Relaxed structures from a DFT study of Bi on P's site at the coherent twin boundary on (111) in GaP (F-43m); a rotation twin

They can include metastable forms, forms that only their symmetry keeps from distorting, and reference structures, such as a clean host or a free molecule. Many lattices were held, and may come from another functional. Learned potentials proposed many of the starting structures, and made any amorphous part.

A periodic cell with the fault and a point defect at one site (1 Bi, 144 Ga and 143 P atoms), relaxed in r2SCAN:
288
Lattice="11.5961 -6.695 0 0 13.3901 0 0 0 37.8991" pbc="T T T"
P 5.799 -3.346 2.346
P 9.665 -3.347 2.346
P 3.867 -0.037 2.292
P 7.736 -0.002 2.346
P 9.664 3.348 2.346
P 1.901 3.367 2.292
P 5.832 3.367 2.293
P 0.002 6.695 2.346
P 3.867 6.7 2.347
P 7.732 6.695 2.346
P 11.594 6.693 2.347
P 1.935 10.044 2.346
Ga 3.867 2.232 2.9
Ga 7.732 -4.463 3.134
Ga 1.928 -1.114 3.137
Ga 5.806 -1.113 3.137
Ga 9.668 -1.117 3.142
Ga 0 2.226 3.137
Ga 7.734 2.226 3.138
Ga 1.939 5.585 3.138
Ga 5.795 5.585 3.137
Ga 9.661 5.578 3.142
Ga 0.001 8.928 3.134
Ga 3.867 8.931 3.142
P 7.732 -4.462 5.503
P 11.535 -4.465 5.511
P 5.833 -1.167 5.511
P 9.673 -1.12 5.51
Bi 3.866 2.233 5.507
P 7.794 2.229 5.512
P 1.906 5.634 5.512
P 5.828 5.635 5.511
P 9.656 5.575 5.51
P 0.002 8.927 5.503
P 3.867 8.937 5.51
P 1.901 12.223 5.511
Ga 7.76 -2.257 6.304
Ga 3.867 -2.227 6.31
Ga 9.702 1.107 6.304
Ga 11.57 4.437 6.304
Ga 0.005 4.462 6.31
Ga 7.729 4.462 6.31
Ga 1.925 7.849 6.304
Ga 5.809 7.849 6.304
Ga 9.628 7.801 6.304
Ga 1.744 1.007 6.381
Ga 5.989 1.007 6.381
Ga 3.867 4.684 6.381
P 7.739 -2.232 8.674
P 11.594 -2.229 8.675
P 1.898 1.096 8.723
P 5.834 1.097 8.723
P 9.669 1.111 8.674
P 3.866 4.504 8.723
P 7.735 4.466 8.675
P 11.59 4.463 8.674
P 1.936 7.819 8.674
P 5.797 7.819 8.674
P 9.659 7.806 8.674
P 3.866 11.156 8.675
Ga 9.664 -3.354 9.47
Ga 5.806 -3.343 9.47
Ga 3.866 -0.006 9.465
Ga 7.757 -0.013 9.51
Ga 9.665 3.341 9.47
Ga 1.928 3.352 9.465
Ga 5.805 3.352 9.466
Ga 0.007 6.7 9.471
Ga 3.867 6.725 9.51
Ga 7.725 6.7 9.47
Ga 11.572 6.681 9.509
Ga 1.927 10.047 9.47
P 9.666 -3.352 11.85
P 5.801 -3.344 11.85
P 3.866 0 11.846
P 1.934 3.347 11.846
P 5.799 3.347 11.846
P 9.662 3.344 11.85
P 0.005 6.695 11.85
P 7.727 6.695 11.85
P 1.931 10.047 11.849
P 7.744 -0.008 11.877
P 3.866 6.71 11.877
P 11.584 6.687 11.877
Ga 3.866 -2.23 12.638
Ga 7.736 -2.239 12.65
Ga 1.931 1.115 12.637
Ga 5.801 1.114 12.637
Ga 9.673 1.116 12.65
Ga 0.002 4.462 12.639
Ga 3.866 4.466 12.637
Ga 7.73 4.463 12.639
Ga 11.592 4.455 12.65
Ga 1.929 7.819 12.65
Ga 5.803 7.818 12.65
Ga 9.655 7.811 12.65
P 3.865 -2.232 15.003
P 7.731 -2.236 15.011
P 1.933 1.115 15.002
P 5.798 1.115 15.002
P 9.667 1.116 15.012
P 0 4.463 15.003
P 3.865 4.463 15.002
P 7.73 4.462 15.003
P 1.929 7.813 15.011
P 5.801 7.813 15.011
P 9.66 7.811 15.011
P -0.001 11.154 15.011
Ga 7.731 -4.464 15.803
Ga 1.933 -1.116 15.79
Ga 5.798 -1.116 15.79
Ga 9.664 -1.118 15.793
Ga 0 2.231 15.79
Ga 3.865 2.231 15.79
Ga 7.73 2.231 15.79
Ga 1.933 5.578 15.79
Ga 5.797 5.579 15.79
Ga 9.662 5.577 15.793
Ga 0 8.927 15.803
Ga 3.865 8.927 15.793
P 11.595 -4.465 18.156
P 5.796 -1.117 18.155
P 9.662 -1.117 18.158
P 3.864 2.23 18.155
P 7.729 2.23 18.156
P 11.595 2.231 18.165
P 1.931 5.577 18.156
P 5.796 5.578 18.156
P 9.661 5.577 18.158
P 3.864 8.926 18.158
P 7.729 8.925 18.165
P 1.931 12.273 18.155
Ga 9.663 -3.349 18.946
Ga 3.863 -0.001 18.943
Ga 7.729 -0.002 18.942
Ga 1.931 3.346 18.943
Ga 5.796 3.346 18.943
Ga 9.66 3.346 18.945
Ga -0.001 6.693 18.945
Ga 3.863 6.693 18.942
Ga 7.728 6.692 18.945
Ga 11.594 6.694 18.942
Ga 1.932 10.042 18.946
Ga 5.796 10.042 18.945
P 9.662 -3.348 21.31
P 3.864 -0.001 21.308
P 7.729 -0.001 21.307
P 11.595 -0.002 21.31
P 1.931 3.346 21.308
P 5.796 3.346 21.308
P 9.661 3.346 21.31
P 3.863 6.694 21.307
P 7.729 6.693 21.31
P 11.594 6.694 21.308
P 1.931 10.042 21.31
P 5.796 10.042 21.309
Ga 7.729 -2.233 22.095
Ga 1.931 1.115 22.094
Ga 5.796 1.115 22.094
Ga 9.661 1.115 22.095
Ga -0.001 4.462 22.096
Ga 3.863 4.462 22.094
Ga 7.728 4.462 22.096
Ga 11.594 4.462 22.095
Ga 1.931 7.81 22.095
Ga 5.796 7.81 22.095
Ga 9.662 7.809 22.095
Ga 3.864 11.158 22.096
P 7.729 -2.232 24.46
P 11.594 -2.233 24.46
P 1.931 1.115 24.459
P 5.796 1.115 24.459
P 9.661 1.115 24.46
P 3.864 4.462 24.459
P 7.729 4.462 24.46
P 11.594 4.462 24.46
P 1.931 7.81 24.46
P 5.796 7.81 24.46
P 9.662 7.81 24.46
P 3.864 11.157 24.46
Ga 11.594 -4.464 25.246
Ga 5.796 -1.117 25.246
Ga 9.662 -1.117 25.246
Ga 3.863 2.23 25.246
Ga 7.729 2.231 25.246
Ga 11.594 2.231 25.245
Ga 1.931 5.578 25.246
Ga 5.796 5.578 25.246
Ga 9.661 5.578 25.246
Ga 3.863 8.926 25.246
Ga 7.729 8.925 25.245
Ga 1.931 12.273 25.246
P 5.797 -1.117 27.609
P 9.662 -1.117 27.61
P -0.001 2.232 27.609
P 3.864 2.23 27.61
P 7.73 2.231 27.609
P 1.931 5.578 27.609
P 5.798 5.578 27.609
P 9.662 5.578 27.61
P -0.001 8.926 27.609
P 3.864 8.925 27.61
P 7.73 8.926 27.609
P 1.933 12.273 27.609
Ga 9.662 -3.349 28.402
Ga 0 -0.001 28.398
Ga 3.864 -0.001 28.402
Ga 7.729 -0.001 28.399
Ga 11.595 -0.001 28.402
Ga 1.932 3.346 28.402
Ga 5.797 3.346 28.403
Ga 9.663 3.346 28.402
Ga 3.864 6.693 28.399
Ga 7.73 6.694 28.402
Ga 1.931 10.041 28.402
Ga 5.797 10.041 28.402
P 9.662 -3.348 30.779
P 0.002 0 30.774
P 3.865 -0.001 30.779
P 7.728 0 30.775
P 1.932 3.347 30.779
P 5.798 3.347 30.779
P 9.664 3.347 30.779
P -0.001 6.695 30.779
P 3.865 6.692 30.774
P 7.731 6.695 30.778
P 1.932 10.041 30.779
P 5.798 10.041 30.779
Ga 7.731 -4.464 31.569
Ga 5.798 -1.117 31.566
Ga 9.659 -1.115 31.563
Ga -0.001 2.231 31.566
Ga 3.865 2.231 31.569
Ga 7.731 2.231 31.566
Ga 1.932 5.579 31.566
Ga 5.798 5.579 31.566
Ga 9.667 5.58 31.563
Ga 0 8.926 31.569
Ga 3.865 8.921 31.563
Ga 1.932 12.273 31.566
P 7.731 -4.464 33.934
P 5.798 -1.118 33.929
P 9.656 -1.112 33.925
P -0.001 2.232 33.929
P 3.866 2.231 33.933
P 7.732 2.232 33.929
P 1.932 5.579 33.929
P 5.8 5.579 33.929
P 9.671 5.583 33.925
P 0 8.926 33.934
P 3.866 8.917 33.924
P 1.933 12.272 33.929
Ga 9.664 -5.578 34.721
Ga 7.73 -2.232 34.721
Ga 11.587 -2.227 34.703
Ga 1.931 1.115 34.716
Ga 5.8 1.114 34.716
Ga 9.663 1.117 34.721
Ga 3.866 4.465 34.716
Ga 7.74 4.468 34.703
Ga 1.932 7.809 34.721
Ga 5.799 7.809 34.721
Ga 3.866 11.147 34.703
Ga 0.002 11.158 34.721
P 9.666 -5.577 37.088
P 7.729 -2.231 37.088
P 11.578 -2.221 37.062
P 1.933 1.116 37.081
P 5.8 1.115 37.081
P 9.663 1.118 37.088
P 3.866 4.464 37.081
P 7.751 4.474 37.062
P 1.932 7.808 37.088
P 5.8 7.808 37.088
P 3.866 11.136 37.062
P 0.004 11.159 37.089
Ga 3.867 -0.029 37.837
Ga 1.909 3.362 37.837
Ga 5.824 3.362 37.838
Ga 9.662 -3.346 37.876
Ga 0.003 0.001 37.876
Ga 7.731 0.001 37.876
Ga 11.594 0.001 37.876
Ga 9.666 3.35 37.876
Ga 3.866 6.694 37.876
Ga 7.735 6.696 37.876
Ga 1.934 10.04 37.876
Ga 5.798 10.039 37.876

A periodic cell with the fault and a point defect at one site (1 Bi, 144 Ga and 143 P atoms), relaxed in r2SCAN:
288
Lattice="11.5961 -6.695 0 0 13.3901 0 0 0 37.8991" pbc="T T T"
P 5.799 -3.348 2.349
P 9.665 -3.348 2.349
P 7.731 -0.001 2.35
P 9.664 3.347 2.349
P 0.001 6.693 2.349
P 7.732 6.693 2.349
P 1.934 10.042 2.349
P 0.002 -0.001 2.35
P 3.867 -0.001 2.35
P 1.934 3.346 2.35
P 5.799 3.346 2.35
P 3.867 6.693 2.35
Ga 7.732 -4.464 3.132
Ga 1.935 -1.117 3.137
Ga 5.8 -1.117 3.137
Ga 9.665 -1.117 3.135
Ga 0.002 2.231 3.137
Ga 3.867 2.231 3.137
Ga 7.733 2.231 3.137
Ga 1.934 5.578 3.137
Ga 5.8 5.578 3.137
Ga 9.665 5.578 3.136
Ga 0.002 8.926 3.132
Ga 3.867 8.925 3.135
P 7.735 -4.462 5.495
P 1.937 -1.115 5.502
P 5.802 -1.115 5.501
P 9.667 -1.114 5.5
P 0.004 2.233 5.501
P 3.87 2.233 5.501
P 7.735 2.233 5.501
P 1.937 5.58 5.501
P 5.802 5.58 5.502
P 9.668 5.581 5.5
P 0.004 8.928 5.495
P 3.869 8.927 5.5
Ga 9.666 -5.576 6.284
Ga 3.87 -2.232 6.287
Ga 7.736 -2.232 6.284
Ga 1.938 1.117 6.288
Ga 5.803 1.117 6.288
Ga 9.67 1.118 6.284
Ga 0.003 4.465 6.287
Ga 3.87 4.465 6.288
Ga 7.737 4.466 6.287
Ga 1.935 7.814 6.284
Ga 5.805 7.813 6.284
Ga 0.004 11.157 6.284
P 9.665 -5.574 8.647
P 7.737 -2.234 8.647
P 9.674 1.12 8.647
P 1.935 7.817 8.647
P 5.808 7.817 8.647
P 0.005 11.157 8.647
P 3.871 -2.231 8.651
P 1.937 1.118 8.652
P 5.805 1.118 8.652
P 0.004 4.467 8.651
P 3.871 4.468 8.652
P 7.739 4.467 8.652
Ga 5.804 -3.344 9.446
Ga 9.67 -3.345 9.447
Ga 3.871 0 9.443
Ga 7.745 -0.002 9.429
Ga 9.669 3.35 9.447
Ga 1.936 3.352 9.443
Ga 5.806 3.352 9.442
Ga 0.007 6.698 9.446
Ga 3.871 6.707 9.429
Ga 7.736 6.698 9.447
Ga 11.594 6.694 9.429
Ga 1.938 10.046 9.447
P 5.805 -3.341 11.825
P 9.67 -3.346 11.826
P 3.87 0.004 11.819
P 7.755 -0.007 11.8
P 9.667 3.349 11.826
P 1.937 3.352 11.82
P 5.804 3.352 11.819
P 0.008 6.7 11.825
P 3.871 6.722 11.8
P 7.733 6.7 11.826
P 11.581 6.688 11.8
P 1.936 10.049 11.826
Ga 9.665 -5.577 12.617
Ga 3.87 -2.226 12.615
Ga 7.739 -2.228 12.616
Ga 1.912 1.105 12.577
Ga 5.828 1.105 12.578
Ga 9.67 1.118 12.616
Ga 0.006 4.467 12.615
Ga 3.87 4.497 12.578
Ga 7.735 4.467 12.615
Ga 1.938 7.818 12.616
Ga 5.802 7.818 12.616
Ga 0.002 11.161 12.617
P 1.904 1.102 14.93
P 5.834 1.103 14.931
P 3.869 4.505 14.931
P 9.668 -5.575 14.984
P 3.869 -2.231 14.984
P 7.734 -2.226 14.984
P 9.667 1.12 14.984
P 0 4.47 14.984
P 7.738 4.47 14.984
P 1.937 7.815 14.984
P 5.801 7.815 14.984
P 0.004 11.164 14.984
Ga 3.869 2.236 15.54
Ga 7.734 -4.459 15.772
Ga 1.942 -1.116 15.776
Ga 5.797 -1.115 15.776
Ga 9.663 -1.109 15.78
Ga 0.002 2.243 15.775
Ga 7.737 2.243 15.775
Ga 1.93 5.582 15.776
Ga 5.808 5.583 15.775
Ga 9.671 5.586 15.78
Ga 0.004 8.931 15.772
Ga 3.869 8.927 15.78
P 7.733 -4.459 18.14
P 11.537 -4.456 18.15
P 9.657 -1.107 18.149
Bi 3.867 2.236 18.147
P 7.794 2.239 18.15
P 5.835 5.634 18.149
P 9.675 5.588 18.149
P 0.003 8.93 18.141
P 3.868 8.92 18.149
P 5.827 -1.167 18.15
P 1.901 5.634 18.15
P 1.908 12.222 18.15
Ga 9.628 -3.333 18.942
Ga 0.007 0.006 18.947
Ga 7.728 0.006 18.947
Ga 11.571 0.03 18.942
Ga 9.703 3.361 18.942
Ga 3.868 6.693 18.947
Ga 7.761 6.726 18.942
Ga 1.925 10.008 18.942
Ga 5.809 10.009 18.942
Ga 3.867 -0.216 19.021
Ga 1.744 3.461 19.021
Ga 5.99 3.461 19.02
P 9.659 -3.342 21.314
P 7.733 -0.001 21.313
P 11.59 0.002 21.314
P 9.667 3.353 21.314
P 3.866 6.698 21.313
P 7.737 6.697 21.314
P 11.594 6.694 21.313
P 1.935 10.037 21.314
P 5.796 10.037 21.314
P 3.865 -0.04 21.365
P 1.897 3.368 21.366
P 5.833 3.368 21.365
Ga 9.663 -5.573 22.104
Ga 7.726 -2.234 22.104
Ga 11.57 -2.216 22.145
Ga 1.926 1.112 22.102
Ga 5.804 1.112 22.101
Ga 9.663 1.122 22.104
Ga 3.864 4.471 22.101
Ga 7.755 4.478 22.144
Ga 1.928 7.808 22.105
Ga 5.803 7.808 22.104
Ga 3.865 11.129 22.145
Ga 0.005 11.155 22.104
P 9.663 -5.58 24.472
P 7.725 -2.233 24.472
P 11.579 -2.226 24.502
P 1.928 1.113 24.471
P 5.795 1.113 24.471
P 9.658 1.116 24.472
P 3.862 4.461 24.471
P 7.741 4.469 24.501
P 1.929 7.805 24.473
P 5.796 7.805 24.472
P 3.862 11.14 24.501
P 0 11.157 24.472
Ga 11.592 -4.465 25.264
Ga 5.794 -1.119 25.264
Ga 9.648 -1.111 25.274
Ga 3.861 2.229 25.258
Ga 7.727 2.229 25.264
Ga 11.592 2.229 25.259
Ga 1.929 5.577 25.265
Ga 5.794 5.577 25.264
Ga 9.671 5.583 25.274
Ga 3.862 8.91 25.274
Ga 7.727 8.924 25.259
Ga 1.929 12.27 25.264
P 11.59 -4.468 27.629
P 5.792 -1.119 27.628
P 9.652 -1.117 27.635
P 3.858 2.228 27.624
P 7.723 2.227 27.628
P 11.589 2.228 27.625
P 1.927 5.575 27.629
P 5.79 5.575 27.628
P 9.662 5.578 27.635
P 3.859 8.916 27.635
P 7.724 8.923 27.624
P 1.926 12.271 27.629
Ga 9.656 -3.352 28.419
Ga 3.858 -0.004 28.419
Ga 7.721 -0.003 28.427
Ga 11.589 -0.004 28.419
Ga 1.926 3.343 28.419
Ga 5.791 3.343 28.419
Ga 9.657 3.343 28.419
Ga 3.859 6.687 28.427
Ga 7.724 6.691 28.419
Ga 11.592 6.692 28.426
Ga 1.926 10.038 28.419
Ga 5.791 10.038 28.419
P 9.659 -3.353 30.796
P 3.861 -0.004 30.795
P 7.725 -0.004 30.801
P 11.592 -0.004 30.796
P 1.928 3.343 30.796
P 5.793 3.343 30.796
P 9.659 3.342 30.796
P 3.861 6.689 30.801
P 7.726 6.691 30.796
P 11.592 6.691 30.801
P 1.927 10.038 30.796
P 5.794 10.038 30.796
Ga 11.592 -4.467 31.586
Ga 5.792 -1.12 31.586
Ga 9.659 -1.121 31.584
Ga 3.861 2.227 31.585
Ga 7.726 2.228 31.586
Ga 11.592 2.227 31.585
Ga 1.928 5.574 31.586
Ga 5.794 5.574 31.586
Ga 9.658 5.574 31.584
Ga 3.861 8.923 31.584
Ga 7.727 8.922 31.585
Ga 1.929 12.27 31.586
P 11.593 -4.467 33.949
P 5.794 -1.121 33.949
P 9.66 -1.12 33.947
P 3.862 2.227 33.948
P 7.727 2.228 33.949
P 11.593 2.227 33.948
P 1.929 5.575 33.949
P 5.795 5.574 33.949
P 9.66 5.575 33.947
P 3.862 8.922 33.948
P 7.727 8.922 33.948
P 1.93 12.27 33.949
Ga 7.728 -2.236 34.734
Ga 11.593 -2.236 34.734
Ga 1.93 1.112 34.734
Ga 5.795 1.111 34.734
Ga 9.66 1.111 34.734
Ga 3.862 4.459 34.734
Ga 7.728 4.459 34.735
Ga 11.593 4.459 34.734
Ga 1.93 7.807 34.734
Ga 5.795 7.806 34.734
Ga 9.66 7.806 34.734
Ga 3.862 11.154 34.734
P 7.729 -2.235 37.098
P 11.594 -2.236 37.098
P 1.931 1.112 37.098
P 5.796 1.112 37.098
P 9.661 1.112 37.098
P 3.863 4.459 37.098
P 7.729 4.459 37.098
P 11.594 4.46 37.098
P 1.931 7.807 37.098
P 5.796 7.807 37.098
P 9.662 7.807 37.098
P 3.864 11.155 37.098
Ga 9.662 -3.351 37.884
Ga 3.864 -0.004 37.885
Ga 7.729 -0.004 37.884
Ga 11.595 -0.004 37.884
Ga 1.931 3.344 37.885
Ga 5.797 3.344 37.885
Ga 9.662 3.344 37.884
Ga 3.864 6.691 37.884
Ga 7.729 6.691 37.884
Ga 11.595 6.691 37.885
Ga 1.931 10.039 37.884
Ga 5.797 10.039 37.884

A periodic cell with the fault and a point defect at one site (1 Bi, 144 Ga and 143 P atoms), relaxed in r2SCAN:
288
Lattice="11.5961 -6.695 0 0 13.3901 0 0 0 37.8991" pbc="T T T"
P 7.728 0.004 2.346
P 3.863 6.699 2.347
Bi 11.594 -6.691 2.353
P 5.804 -3.348 2.355
P 9.634 -3.289 2.355
P 3.925 0.001 2.355
P 11.594 0.014 2.355
P 5.788 3.347 2.355
P 9.628 3.3 2.356
P 1.959 3.407 2.355
P 7.667 6.696 2.355
P 1.964 9.995 2.355
Ga 5.833 -1.122 3.149
Ga 9.652 -1.075 3.148
Ga 7.702 2.209 3.148
Ga 1.94 5.62 3.149
Ga 5.759 5.573 3.148
Ga 3.891 8.904 3.148
Ga 7.733 -4.462 3.154
Ga 11.595 -4.24 3.227
Ga 2.121 -1.221 3.227
Ga 3.86 2.234 3.154
Ga 11.595 2.241 3.154
Ga 9.471 5.474 3.227
P 7.729 -4.457 5.519
P 5.804 -1.116 5.52
P 9.665 -1.104 5.52
P 3.867 2.237 5.519
P 7.723 2.235 5.52
P 1.93 5.591 5.52
P 5.792 5.579 5.52
P 0 8.93 5.519
P 3.873 8.93 5.52
P 1.968 -1.131 5.57
P 0 2.277 5.57
P 9.628 5.564 5.571
Ga 9.658 -5.571 6.307
Ga 3.892 -2.241 6.349
Ga 7.737 -2.224 6.31
Ga 1.939 1.124 6.307
Ga 5.798 1.114 6.31
Ga 9.659 1.125 6.31
Ga 0 4.498 6.349
Ga 3.859 4.471 6.31
Ga 7.705 4.453 6.349
Ga 1.938 7.82 6.31
Ga 5.799 7.81 6.31
Ga 0 11.157 6.307
P 9.665 -5.575 8.675
P 3.882 -2.236 8.703
P 7.736 -2.228 8.676
P 1.935 1.121 8.675
P 5.798 1.117 8.676
P 9.665 1.123 8.676
P 0.002 4.484 8.703
P 3.864 4.467 8.676
P 7.718 4.459 8.704
P 1.936 7.818 8.676
P 5.803 7.812 8.676
P 0.002 11.161 8.675
Ga 5.813 -3.35 9.483
Ga 9.667 -3.342 9.473
Ga 0.002 0.004 9.467
Ga 3.868 0.003 9.473
Ga 7.734 0.004 9.47
Ga 5.788 3.344 9.483
Ga 1.934 3.353 9.473
Ga 9.664 3.352 9.473
Ga 0.002 6.713 9.483
Ga 3.868 6.7 9.47
Ga 7.733 6.698 9.473
Ga 1.937 10.047 9.473
P 9.666 -3.346 11.85
P 0.002 0.001 11.845
P 3.867 0.001 11.85
P 7.733 0.002 11.848
P 1.935 3.348 11.85
P 9.666 3.349 11.85
P 3.868 6.696 11.848
P 7.734 6.696 11.85
P 1.935 10.044 11.85
P 5.805 -3.349 11.857
P 5.795 3.346 11.857
P 0.003 6.702 11.857
Ga 9.666 -5.578 12.638
Ga 3.869 -2.231 12.637
Ga 7.736 -2.229 12.641
Ga 1.934 1.117 12.638
Ga 5.8 1.114 12.641
Ga 9.664 1.119 12.641
Ga 0.002 4.466 12.636
Ga 3.865 4.465 12.641
Ga 7.732 4.464 12.637
Ga 1.937 7.814 12.641
Ga 5.801 7.809 12.641
Ga 0.002 11.16 12.638
P 9.667 -5.581 15.001
P 3.869 -2.233 15.001
P 7.735 -2.232 15.004
P 1.936 1.115 15.001
P 5.802 1.114 15.004
P 9.666 1.116 15.004
P 0.004 4.463 15.001
P 3.868 4.463 15.004
P 7.734 4.462 15.001
P 1.937 7.81 15.004
P 5.801 7.809 15.004
P 0.003 11.158 15.001
Ga 7.735 -4.465 15.787
Ga 1.936 -1.117 15.787
Ga 5.801 -1.118 15.789
Ga 9.667 -1.117 15.789
Ga 0.003 2.231 15.787
Ga 3.868 2.23 15.787
Ga 7.734 2.231 15.789
Ga 1.935 5.578 15.789
Ga 5.801 5.577 15.789
Ga 9.666 5.578 15.787
Ga 0.003 8.927 15.787
Ga 3.869 8.926 15.789
P 7.735 -4.466 18.152
P 1.936 -1.118 18.152
P 5.801 -1.118 18.154
P 9.667 -1.118 18.153
P 0.003 2.23 18.152
P 3.868 2.23 18.153
P 7.734 2.23 18.153
P 1.936 5.577 18.153
P 5.802 5.577 18.153
P 9.667 5.577 18.152
P 0.004 8.925 18.153
P 3.869 8.925 18.153
Ga 5.802 -3.35 18.94
Ga 9.667 -3.349 18.939
Ga 0.003 -0.002 18.939
Ga 3.868 -0.002 18.939
Ga 7.734 -0.002 18.939
Ga 1.935 3.346 18.939
Ga 5.801 3.345 18.94
Ga 9.667 3.346 18.939
Ga 0.003 6.693 18.94
Ga 3.869 6.693 18.939
Ga 7.734 6.693 18.939
Ga 1.936 10.041 18.939
P 9.665 -3.351 21.304
P 3.867 -0.004 21.304
P 7.732 -0.003 21.304
P 1.934 3.344 21.304
P 5.8 3.344 21.304
P 9.665 3.344 21.304
P 0.002 6.692 21.304
P 3.867 6.691 21.304
P 7.733 6.691 21.304
P 1.934 10.039 21.304
P 5.8 10.039 21.304
P 0.002 13.387 21.304
Ga 7.732 -2.235 22.09
Ga 1.934 1.112 22.091
Ga 5.799 1.112 22.09
Ga 9.665 1.112 22.09
Ga 0.001 4.459 22.091
Ga 3.867 4.46 22.09
Ga 7.732 4.46 22.091
Ga 1.934 7.807 22.09
Ga 5.8 7.807 22.09
Ga 9.665 7.807 22.091
Ga 0.001 11.155 22.091
Ga 3.866 11.155 22.091
P 7.731 -2.236 24.455
P 1.933 1.112 24.456
P 5.798 1.112 24.455
P 9.664 1.112 24.455
P 0 4.459 24.456
P 3.866 4.459 24.455
P 7.731 4.46 24.456
P 1.933 7.807 24.455
P 5.799 7.807 24.455
P 9.664 7.807 24.456
P 0 11.154 24.456
P 3.865 11.155 24.456
Ga 5.798 -1.119 25.241
Ga 9.662 -1.12 25.241
Ga 0 2.228 25.243
Ga 3.865 2.228 25.242
Ga 7.731 2.227 25.241
Ga 1.934 5.575 25.241
Ga 5.798 5.576 25.241
Ga 9.663 5.575 25.243
Ga 0 8.923 25.243
Ga 3.865 8.922 25.241
Ga 7.731 8.923 25.242
Ga 1.933 12.27 25.243
P 5.798 -1.118 27.604
P 9.661 -1.12 27.604
P -0.001 2.228 27.607
P 3.866 2.229 27.607
P 7.731 2.227 27.604
P 1.933 5.575 27.604
P 5.797 5.577 27.604
P 9.663 5.576 27.607
P -0.001 8.922 27.607
P 3.863 8.922 27.604
P 7.729 8.924 27.606
P 1.932 12.271 27.607
Ga 9.662 -3.351 28.397
Ga 3.865 -0.004 28.397
Ga 7.729 -0.004 28.4
Ga 11.595 -0.008 28.394
Ga 1.932 3.345 28.397
Ga 5.8 3.346 28.394
Ga 9.662 3.343 28.397
Ga 3.864 6.691 28.4
Ga 7.729 6.691 28.397
Ga 11.595 6.691 28.401
Ga 1.932 10.038 28.397
Ga 5.793 10.041 28.393
P 9.66 -3.349 30.774
P 3.865 -0.001 30.774
P 7.729 -0.002 30.778
P 11.594 -0.011 30.769
P 1.933 3.346 30.774
P 9.662 3.344 30.774
P 5.804 3.35 30.769
P 3.864 6.693 30.778
P 7.728 6.694 30.774
P 11.595 6.693 30.778
P 1.931 10.039 30.774
P 5.788 10.045 30.769
Ga 3.873 2.235 31.55
Ga 11.594 2.219 31.55
Ga 7.72 8.93 31.55
Ga 11.595 -4.463 31.563
Ga 5.796 -1.116 31.567
Ga 9.661 -1.119 31.567
Ga 7.731 2.23 31.567
Ga 1.932 5.576 31.567
Ga 5.797 5.579 31.567
Ga 9.66 5.576 31.563
Ga 3.862 8.925 31.567
Ga 1.933 12.271 31.563
P 11.594 -4.462 33.926
P 1.931 -1.116 33.926
P 5.794 -1.114 33.933
P 9.66 -1.118 33.933
P 3.882 2.243 33.908
P 7.731 2.232 33.933
P 11.593 2.21 33.908
P 1.931 5.577 33.933
P 5.797 5.581 33.933
P 9.66 5.579 33.926
P 3.86 8.927 33.933
P 7.709 8.938 33.908
Ga 9.636 -5.564 34.683
Ga 3.862 -2.231 34.72
Ga 7.726 -2.231 34.72
Ga 11.594 -2.233 34.721
Ga 1.955 1.131 34.683
Ga 5.798 1.118 34.72
Ga 9.661 1.113 34.721
Ga 11.594 4.435 34.683
Ga 3.865 4.465 34.72
Ga 7.73 4.464 34.72
Ga 1.93 7.809 34.721
Ga 5.793 7.813 34.721
P 9.628 -5.558 37.037
P 1.962 1.137 37.037
P 11.593 4.429 37.037
P 3.867 -2.231 37.09
P 7.728 -2.23 37.089
P 11.593 -2.224 37.09
P 5.794 1.118 37.089
P 9.661 1.119 37.089
P 3.862 4.465 37.089
P 7.723 4.463 37.09
P 1.929 7.814 37.089
P 5.796 7.813 37.089
Ga 11.593 -6.692 37.645
Ga 5.799 -3.347 37.885
Ga 9.666 -3.34 37.881
Ga 3.865 -0.004 37.881
Ga 7.728 0.002 37.877
Ga 11.593 0.007 37.886
Ga 5.791 3.348 37.886
Ga 1.925 3.355 37.881
Ga 9.654 3.352 37.881
Ga 3.863 6.698 37.877
Ga 7.726 6.69 37.881
Ga 1.937 10.048 37.88
